Relaxed structures: R-3m KYS2(0001) on I4/mmm KAgO(110)

8 cells of KYS2(0001) on 3 of KAgO(110), with [5-1-40] along [1-13]; the film is strained by +0.7% and −0.9% in the plane and +0.2% along its normal. The learned potential PET-MAD placed the film on the substrate, for up to three pairs of terminations. DFT then relaxed up to 6 Å on each side of the interface, with the rest of the substrate held and the rest of the film rigid, and the same atoms of each slab alone.

The interface (36 Ag, 60 K, 36 O, 48 S and 24 Y atoms), relaxed in r2SCAN+rVV10:
204
Lattice="8.1087 6.9104 0 -8.1087 6.9104 0 0 0 56" pbc="T T F"
K 0.003 2.284 7.096
K -2.699 4.626 7.099
K 2.707 4.626 7.099
K -2.7 9.194 7.096
K 2.706 9.194 7.096
K 0.004 11.537 7.099
O -5.402 4.86 7.376
O 0.004 4.86 7.376
O 5.41 4.86 7.376
Ag -5.405 6.909 7.37
Ag 0.001 6.909 7.37
Ag 5.407 6.909 7.37
O -5.403 8.96 7.379
O 0.003 8.96 7.379
O 5.409 8.96 7.379
Ag -5.403 4.83 9.425
Ag 0.003 4.83 9.425
Ag 5.408 4.83 9.425
Ag -5.404 8.995 9.427
Ag 0.002 8.995 9.427
Ag 5.408 8.995 9.427
O -5.406 4.864 11.472
O 0 4.864 11.472
O 5.406 4.864 11.472
Ag -5.406 6.91 11.492
Ag 0 6.911 11.492
Ag 5.406 6.91 11.492
O -5.406 8.957 11.472
O 0 8.957 11.472
O 5.406 8.957 11.472
K 0 2.214 11.639
K -2.703 4.697 11.639
K 2.703 4.697 11.639
K -2.703 9.124 11.639
K 2.703 9.124 11.639
K 0 11.607 11.639
K -5.406 4.697 14.122
K 0 4.697 14.122
K 5.406 4.697 14.122
K -5.406 9.124 14.122
K 0 9.124 14.122
K 5.406 9.124 14.122
Ag 0 0 14.269
O 0 2.047 14.289
O -2.703 4.864 14.289
O 2.703 4.864 14.289
Ag -2.703 6.91 14.269
Ag 2.703 6.911 14.269
O -2.703 8.957 14.289
O 2.703 8.957 14.289
O 0 11.774 14.289
Ag 0 2.067 16.336
Ag -2.703 4.843 16.336
Ag 2.703 4.843 16.336
Ag -2.703 8.977 16.336
Ag 2.703 8.977 16.336
Ag 0 11.754 16.336
Ag 0 0 18.403
O 0 2.047 18.383
O -2.703 4.864 18.383
O 2.703 4.864 18.383
Ag -2.703 6.91 18.403
Ag 2.703 6.911 18.403
O -2.703 8.957 18.383
O 2.703 8.957 18.383
O 0 11.774 18.383
K -5.406 4.697 18.549
K 0 4.697 18.549
K 5.406 4.697 18.549
K -5.406 9.124 18.549
K 0 9.124 18.549
K 5.406 9.124 18.549
K 0.004 2.202 21.049
K -2.739 4.694 20.986
K 2.691 4.695 20.995
K 2.751 9.12 21.018
K -0.036 11.596 21.02
O -5.372 8.949 21.137
O 0.029 8.944 21.136
O 5.439 8.947 21.145
K -2.671 9.121 21.118
O -5.445 4.85 21.209
O -0.033 4.845 21.239
Ag -5.405 6.9 21.172
Ag 0.001 6.896 21.175
Ag 5.413 6.901 21.228
O 5.39 4.854 21.332
Ag 0.369 8.991 23.157
Ag -5.515 9.051 23.171
Ag 5.424 9.076 23.189
Ag -5.634 4.844 23.255
Ag -0.205 4.861 23.284
Ag 5.289 4.91 23.387
K 2.483 4.713 24.904
K -2.959 4.798 25.016
Ag -5.755 7.103 25.105
O 2.364 2.224 25.215
Ag 0.179 7.021 25.197
Ag 5.144 7.134 25.212
O 0.705 8.949 25.162
O 5.331 9.166 25.23
O -5.689 5.05 25.308
O -0.298 5.033 25.358
O 5.106 5.073 25.456
K -0.215 11.218 25.47
K -0.211 2.584 26.398
K 2.895 9.524 26.385
K -3.769 9.58 27.13
K -1.468 6.02 27.661
K 6.329 6.037 27.729
K 2.392 6.184 27.677
K -5.723 5.913 27.781
S -1.643 3.694 29.525
S 2.408 3.728 29.478
S -7.761 7.18 29.528
S -3.647 7.187 29.491
S -1.672 10.599 29.527
S 0.399 7.184 29.621
S 4.396 7.192 29.609
S 2.398 10.558 29.586
Y -1.656 1.421 31.032
Y -3.667 4.827 31.019
Y 0.374 4.835 31.036
Y -5.711 8.327 30.993
Y -1.646 8.322 31.037
Y 0.366 11.744 31.032
Y 4.423 4.842 31.053
Y 2.398 8.317 31.102
S 0.391 2.531 32.509
S -5.702 6.012 32.479
S -1.659 5.994 32.511
S 2.399 5.972 32.548
S 6.458 5.998 32.515
S -3.695 9.438 32.508
S 4.445 9.466 32.549
S 0.354 9.465 32.552
K -1.653 3.679 34.679
K 2.401 3.679 34.679
K -7.735 7.135 34.679
K -3.68 7.135 34.679
K 0.374 7.135 34.679
K 4.428 7.135 34.679
K -1.653 10.59 34.679
K 2.401 10.59 34.679
S -3.681 4.835 36.833
S 0.374 4.835 36.833
S 4.428 4.835 36.833
S -5.708 8.29 36.833
S -1.653 8.29 36.833
S 2.401 8.29 36.833
S 6.455 8.29 36.833
S 0.374 11.745 36.833
Y 0.374 2.527 38.321
Y -5.708 5.983 38.321
Y -1.653 5.983 38.321
Y 2.401 5.983 38.321
Y 6.455 5.983 38.321
Y -3.681 9.438 38.321
Y 0.374 9.438 38.321
Y 4.428 9.438 38.321
S -1.653 3.675 39.809
S 2.401 3.675 39.809
S -7.735 7.131 39.809
S -3.681 7.131 39.809
S 0.374 7.131 39.809
S 4.428 7.131 39.809
S -1.653 10.586 39.809
S 2.401 10.586 39.809
K -3.681 4.831 41.963
K 0.374 4.831 41.963
K 4.428 4.831 41.963
K -5.708 8.286 41.963
K -1.653 8.286 41.963
K 2.401 8.286 41.963
K 6.455 8.286 41.963
K 0.374 11.741 41.963
S 0.373 2.535 44.094
S -5.709 5.955 44.095
S -1.655 5.955 44.095
S 2.4 5.955 44.095
S 6.454 5.955 44.095
S -3.682 9.445 44.094
S 0.373 9.445 44.094
S 4.427 9.445 44.094
Y -1.656 3.639 45.608
Y 2.398 3.639 45.608
Y -7.739 7.134 45.566
Y -3.684 7.134 45.566
Y 0.37 7.134 45.566
Y 4.425 7.134 45.566
Y -1.656 10.55 45.608
Y 2.398 10.55 45.608
S -3.681 4.815 47.088
S 0.373 4.815 47.088
S 4.427 4.815 47.088
S -5.709 8.257 47.055
S -1.654 8.257 47.055
S 2.4 8.257 47.055
S 6.454 8.257 47.055
S 0.373 11.726 47.088
K -5.708 5.97 48.93
K -1.654 5.97 48.93
K 2.401 5.97 48.93
K 6.455 5.97 48.93

The strained slab of R-3m KYS2(0001) alone (24 K, 48 S and 24 Y atoms), relaxed in r2SCAN+rVV10:
96
Lattice="8.1087 6.9104 0 -8.1087 6.9104 0 0 0 34.56" pbc="T T F"
K -5.705 5.998 6.697
K -1.649 5.998 6.696
K 2.404 5.998 6.697
K 6.459 5.999 6.697
S -1.65 3.704 8.532
S 2.404 3.704 8.531
S -7.732 7.155 8.502
S -3.677 7.154 8.501
S 0.377 7.155 8.502
S 4.432 7.155 8.502
S -1.65 10.615 8.532
S 2.404 10.615 8.532
Y -1.65 1.415 9.988
Y -3.677 4.824 10.018
Y 0.377 4.824 10.019
Y 4.431 4.824 10.018
Y -5.704 8.325 9.988
Y -1.649 8.325 9.988
Y 2.405 8.325 9.988
Y 0.377 11.735 10.019
S 0.377 2.52 11.491
S -5.704 6.005 11.489
S -1.65 6.005 11.489
S 2.404 6.005 11.489
S 6.459 6.005 11.489
S -3.677 9.431 11.491
S 0.377 9.431 11.491
S 4.431 9.431 11.491
K -1.651 3.674 13.639
K 2.404 3.674 13.639
K -7.732 7.129 13.639
K -3.678 7.129 13.639
K 0.377 7.129 13.639
K 4.431 7.129 13.639
K -1.651 10.584 13.639
K 2.404 10.584 13.639
S -3.678 4.829 15.793
S 0.376 4.829 15.793
S 4.431 4.829 15.793
S -5.705 8.284 15.793
S -1.651 8.284 15.793
S 2.404 8.284 15.793
S 6.458 8.284 15.793
S 0.377 11.74 15.793
Y 0.377 2.522 17.28
Y -5.705 5.977 17.28
Y -1.651 5.977 17.28
Y 2.404 5.977 17.28
Y 6.458 5.977 17.28
Y -3.678 9.432 17.28
Y 0.377 9.432 17.28
Y 4.431 9.432 17.28
S -1.651 3.67 18.768
S 2.404 3.67 18.768
S -7.732 7.125 18.768
S -3.678 7.125 18.768
S 0.377 7.125 18.768
S 4.431 7.125 18.768
S -1.651 10.58 18.768
S 2.404 10.58 18.768
K -3.678 4.826 20.922
K 0.377 4.826 20.922
K 4.431 4.826 20.922
K -5.705 8.281 20.922
K -1.651 8.281 20.922
K 2.404 8.281 20.922
K 6.458 8.281 20.922
K 0.377 11.736 20.922
S 0.375 2.53 23.053
S -5.707 5.95 23.055
S -1.652 5.95 23.055
S 2.402 5.95 23.055
S 6.457 5.95 23.055
S -3.679 9.44 23.053
S 0.375 9.44 23.053
S 4.43 9.44 23.053
Y -7.736 7.129 24.525
Y -3.681 7.129 24.525
Y 0.373 7.129 24.525
Y 4.427 7.129 24.525
Y -1.653 3.634 24.567
Y 2.401 3.634 24.567
Y -1.653 10.544 24.567
Y 2.401 10.544 24.567
S -3.679 4.81 26.048
S 0.376 4.81 26.048
S 4.43 4.81 26.048
S -5.706 8.251 26.015
S -1.652 8.251 26.015
S 2.403 8.251 26.015
S 6.457 8.251 26.015
S 0.376 11.72 26.048
K -5.705 5.965 27.889
K -1.651 5.965 27.889
K 2.404 5.965 27.889
K 6.458 5.965 27.889
